Relaxed surfaces of SrO2 (C2/m)

Miller indices refer to the conventional cell with roughly a = 5.0 Å, b = 5.0 Å, c = 8.7 Å, beta = 97.0°. A slab's termination, or an adsorbate's site, needn't be the most stable one. Unless it was free, the lattice is the bulk crystal's, which may come from another functional.

A (001) slab (16 O and 8 Sr atoms), relaxed in r2SCAN with the first 8 atoms held:
24
Lattice="5.0449 0 0 0 5.0313 0 0 0 28.9617" pbc="T T F"
O 2.522 0.658 12.997
O 0 3.174 12.997
Sr 0 0.656 13.229
Sr 2.522 3.171 13.229
O 0 2.189 15.733
O 2.522 4.704 15.733
O 0 0.971 16.047
O 2.522 3.487 16.047
O 0 2.455 7.726
O 2.522 4.97 7.725
O 0 1.26 7.994
O 2.522 3.775 7.993
Sr 2.522 0.617 10.538
Sr 0 3.133 10.538
O 0 0.616 10.74
O 2.522 3.132 10.74
Sr 0 2.426 18.569
Sr 2.522 4.941 18.569
O 2.522 2.417 18.785
O 0 4.933 18.785
O 0 2.441 21.096
O 2.522 4.957 21.096
Sr 2.522 2.445 21.209
Sr 0 4.96 21.209
